Relaxed surfaces of Pd6Sn2B (Fm-3m)

Miller indices refer to the conventional cell with roughly a = 8.2 Å. A slab's termination, or an adsorbate's site, needn't be the most stable one. Unless it was free, the lattice is the bulk crystal's, which may come from another functional.

A (111) slab (2 B, 12 Pd and 4 Sn atoms), relaxed in RPBE with the first 9 atoms held:
18
Lattice="5.9042 0 0 -2.9521 5.1132 0 0 0 21.5335" pbc="T T F"
Sn 0 0 5.774
Pd 2.952 0.042 5.942
Pd 1.513 2.535 5.942
Pd 4.391 2.535 5.942
B 0 3.409 7.05
Pd 0 1.689 8.323
Sn 2.952 1.704 8.312
Pd -1.49 4.269 8.323
Pd 1.49 4.269 8.323
Pd 1.468 0.848 10.667
Pd 4.436 0.848 10.667
Pd 2.952 3.418 10.667
Sn 0 3.409 10.771
B 2.952 1.704 11.957
Pd -1.447 2.573 13.082
Pd 1.447 2.573 13.082
Pd 0 5.08 13.082
Sn 0 0 13.243

A (111) slab with H added as an adsorbate (6 B, 1 H, 36 Pd and 12 Sn atoms), relaxed in RPBE with the first 27 atoms held:
55
Lattice="0 10.2264 0 -8.8563 5.1132 0 0 0 21.5335" pbc="T T F"
Sn 0 0 5.774
Sn -2.952 5.113 5.774
Sn -5.904 10.226 5.774
Pd -4.391 2.535 5.942
Pd -1.513 2.535 5.942
Pd -5.904 5.156 5.942
Pd 0 5.156 5.942
Pd -7.344 7.649 5.942
Pd -4.465 7.649 5.942
Pd -1.439 7.649 5.942
Pd -2.952 10.269 5.942
Pd -7.417 12.762 5.942
B -5.904 3.409 7.05
B 0 3.409 7.05
B -2.952 8.522 7.05
Sn -2.952 1.704 8.312
Pd 0 1.689 8.323
Pd -7.394 4.269 8.323
Pd -4.414 4.269 8.323
Pd -1.49 4.269 8.323
Sn -5.904 6.818 8.312
Pd -2.952 6.802 8.323
Sn 0 6.818 8.312
Pd -7.367 9.382 8.323
Pd -4.442 9.382 8.323
Pd -1.462 9.382 8.323
Pd -5.904 11.915 8.323
Pd -1.428 0.888 10.689
Pd -2.966 3.415 10.661
Sn 0 3.409 10.706
Pd -1.469 5.905 10.689
Pd -7.378 5.95 10.661
Pd -4.419 5.998 10.667
Pd -5.96 8.546 10.689
Pd -0.033 8.514 10.667
Pd -7.368 11.088 10.661
Pd -4.404 11.054 10.667
Sn -5.904 3.409 10.758
Sn -2.952 8.522 10.764
B -2.949 1.703 11.96
B -5.904 6.821 11.96
B -0.003 6.816 11.96
Pd -4.451 2.591 13.075
Pd -1.486 2.705 13.086
Pd -5.922 5.077 13.075
Pd -7.504 7.587 13.086
Pd -1.568 7.573 13.079
Pd -4.466 7.798 13.079
Pd -8.723 10.161 13.086
Pd -2.822 10.195 13.079
Pd -7.34 12.785 13.075
Sn -3.03 5.147 13.193
Sn -5.836 10.277 13.193
Sn -8.847 15.255 13.193
H 0 3.409 14.027

A (111) slab with H added as an adsorbate (6 B, 1 H, 36 Pd and 12 Sn atoms), relaxed in RPBE with the first 27 atoms held:
55
Lattice="0 10.2264 0 -8.8563 5.1132 0 0 0 21.5335" pbc="T T F"
Sn 0 0 5.774
Sn -2.952 5.113 5.774
Sn -5.904 10.226 5.774
Pd -4.391 2.535 5.942
Pd -1.513 2.535 5.942
Pd -5.904 5.156 5.942
Pd 0 5.156 5.942
Pd -7.344 7.649 5.942
Pd -4.465 7.649 5.942
Pd -1.439 7.649 5.942
Pd -2.952 10.269 5.942
Pd -7.417 12.762 5.942
B -5.904 3.409 7.05
B 0 3.409 7.05
B -2.952 8.522 7.05
Sn -2.952 1.704 8.312
Pd 0 1.689 8.323
Pd -7.394 4.269 8.323
Pd -4.414 4.269 8.323
Pd -1.49 4.269 8.323
Sn -5.904 6.818 8.312
Pd -2.952 6.802 8.323
Sn 0 6.818 8.312
Pd -7.367 9.382 8.323
Pd -4.442 9.382 8.323
Pd -1.462 9.382 8.323
Pd -5.904 11.915 8.323
Pd -1.472 0.85 10.683
Pd -2.952 3.413 10.683
Pd -7.378 5.945 10.658
Pd -4.411 5.977 10.658
Pd -1.493 5.977 10.658
Pd -5.923 8.53 10.658
Pd -7.382 11.058 10.658
Pd -4.432 11.076 10.683
Pd -8.838 13.644 10.658
Sn -5.858 3.382 10.786
Sn -0.046 3.382 10.786
Sn -2.952 8.575 10.786
B -5.904 6.818 11.949
B 0 6.818 11.949
B -2.952 1.704 11.963
Pd -5.847 5.051 13.044
Pd -0.057 5.051 13.044
Pd -7.463 7.652 13.044
Pd -4.402 7.75 13.044
Pd -1.502 7.75 13.044
Pd -7.298 12.765 13.044
Sn -8.822 5.093 13.219
Sn -2.952 5.153 13.219
Sn -5.938 10.207 13.219
Pd -4.37 2.523 13.286
Pd -1.534 2.523 13.286
Pd -2.952 10.294 13.286
H -2.952 1.704 14.263

A (111) slab with S added as an adsorbate (6 B, 36 Pd, 1 S and 12 Sn atoms), relaxed in RPBE with the first 27 atoms held:
55
Lattice="0 10.2264 0 -8.8563 5.1132 0 0 0 21.5335" pbc="T T F"
Sn 0 0 5.774
Sn -2.952 5.113 5.774
Sn -5.904 10.226 5.774
Pd -4.391 2.535 5.942
Pd -1.513 2.535 5.942
Pd -5.904 5.156 5.942
Pd 0 5.156 5.942
Pd -7.344 7.649 5.942
Pd -4.465 7.649 5.942
Pd -1.439 7.649 5.942
Pd -2.952 10.269 5.942
Pd -7.417 12.762 5.942
B -5.904 3.409 7.05
B 0 3.409 7.05
B -2.952 8.522 7.05
Sn -2.952 1.704 8.312
Pd 0 1.689 8.323
Pd -7.394 4.269 8.323
Pd -4.414 4.269 8.323
Pd -1.49 4.269 8.323
Sn -5.904 6.818 8.312
Pd -2.952 6.802 8.323
Sn 0 6.818 8.312
Pd -7.367 9.382 8.323
Pd -4.442 9.382 8.323
Pd -1.462 9.382 8.323
Pd -5.904 11.915 8.323
Pd -4.432 5.983 10.63
Pd -0.014 8.51 10.63
Pd -4.411 11.073 10.63
Pd -1.479 0.898 10.667
Sn -5.904 3.409 10.71
Pd -3.008 3.462 10.736
Pd -7.398 5.891 10.736
Pd -1.435 5.945 10.667
Pd -5.943 8.496 10.667
Pd -7.307 11.1 10.736
Sn 0 3.409 10.759
Sn -2.952 8.522 10.75
B -5.901 6.785 11.972
B -8.83 11.95 11.972
B -2.982 11.944 11.972
Pd -1.528 2.681 13.09
Pd -5.522 5.03 13.079
Pd -7.462 7.563 13.09
Pd -4.37 7.674 13.065
Pd -1.509 7.718 13.065
Pd -8.722 10.209 13.09
Pd -2.977 10.174 13.065
Pd -4.691 12.494 13.079
Pd -7.499 13.155 13.079
Sn -0.164 0.106 13.207
Sn -2.778 5.202 13.207
Sn -5.914 10.031 13.207
S -5.904 3.409 14.816

A (111) slab with S added as an adsorbate (6 B, 36 Pd, 1 S and 12 Sn atoms), relaxed in RPBE with the first 27 atoms held:
55
Lattice="0 10.2264 0 -8.8563 5.1132 0 0 0 21.5335" pbc="T T F"
Sn 0 0 5.774
Sn -2.952 5.113 5.774
Sn -5.904 10.226 5.774
Pd -4.391 2.535 5.942
Pd -1.513 2.535 5.942
Pd -5.904 5.156 5.942
Pd 0 5.156 5.942
Pd -7.344 7.649 5.942
Pd -4.465 7.649 5.942
Pd -1.439 7.649 5.942
Pd -2.952 10.269 5.942
Pd -7.417 12.762 5.942
B -5.904 3.409 7.05
B 0 3.409 7.05
B -2.952 8.522 7.05
Sn -2.952 1.704 8.312
Pd 0 1.689 8.323
Pd -7.394 4.269 8.323
Pd -4.414 4.269 8.323
Pd -1.49 4.269 8.323
Sn -5.904 6.818 8.312
Pd -2.952 6.802 8.323
Sn 0 6.818 8.312
Pd -7.367 9.382 8.323
Pd -4.442 9.382 8.323
Pd -1.462 9.382 8.323
Pd -5.904 11.915 8.323
Pd -4.458 5.962 10.643
Pd 0 8.479 10.61
Pd -4.398 11.075 10.643
Pd -2.895 3.44 10.689
Sn 0 3.414 10.733
Pd -7.426 5.925 10.721
Pd -1.499 5.976 10.674
Pd -5.961 8.553 10.689
Pd -1.43 11.038 10.721
Pd -7.357 11.089 10.674
Sn -2.964 8.513 10.76
Sn -5.893 13.627 10.76
B -2.942 1.711 11.938
B -5.914 6.824 11.938
B 0 6.82 11.95
Pd -4.459 2.595 13.053
Pd -1.521 2.713 13.099
Pd -5.943 5.09 13.066
Pd 0 5.121 13.095
Pd -1.528 7.639 13.099
Pd -4.397 7.708 13.053
Pd -7.335 7.826 13.099
Pd -2.913 10.204 13.066
Pd -7.328 12.752 13.099
Sn -3.009 5.171 13.209
Sn -5.847 10.284 13.209
Sn 0 10.024 13.272
S 0 1.883 14.765

A (111) slab (6 B, 36 Pd and 12 Sn atoms), relaxed in RPBE with the first 27 atoms held:
54
Lattice="0 10.2264 0 -8.8563 5.1132 0 0 0 21.5335" pbc="T T F"
Sn 0 0 5.774
Sn -2.952 5.113 5.774
Sn -5.904 10.226 5.774
Pd -4.391 2.535 5.942
Pd -1.513 2.535 5.942
Pd -5.904 5.156 5.942
Pd 0 5.156 5.942
Pd -7.344 7.649 5.942
Pd -4.465 7.649 5.942
Pd -1.439 7.649 5.942
Pd -2.952 10.269 5.942
Pd -7.417 12.762 5.942
B -5.904 3.409 7.05
B 0 3.409 7.05
B -2.952 8.522 7.05
Sn -2.952 1.704 8.312
Pd 0 1.689 8.323
Pd -7.394 4.269 8.323
Pd -4.414 4.269 8.323
Pd -1.49 4.269 8.323
Sn -5.904 6.818 8.312
Pd -2.952 6.802 8.323
Sn 0 6.818 8.312
Pd -7.367 9.382 8.323
Pd -4.442 9.382 8.323
Pd -1.462 9.382 8.323
Pd -5.904 11.915 8.323
Pd -1.443 0.891 10.665
Pd -3.002 3.423 10.673
Pd -7.368 5.915 10.673
Pd -1.459 5.918 10.665
Pd -4.403 6.009 10.655
Pd -5.954 8.531 10.665
Pd -0.051 8.522 10.655
Pd -4.403 11.035 10.655
Pd -7.343 11.114 10.673
Sn -5.904 3.409 10.766
Sn 0 3.409 10.768
Sn -2.952 8.522 10.765
B -2.951 1.703 11.955
B -5.903 6.819 11.955
B -0.002 6.818 11.955
Pd -1.497 2.658 13.08
Pd -5.787 5.076 13.071
Pd -7.458 7.601 13.08
Pd -1.552 7.612 13.078
Pd -4.44 7.765 13.078
Pd -8.758 10.194 13.08
Pd -2.864 10.19 13.078
Pd -4.519 12.7 13.071
Pd -7.406 12.903 13.071
Sn -0.001 0.006 13.219
Sn -2.947 5.111 13.219
Sn -5.909 10.223 13.219
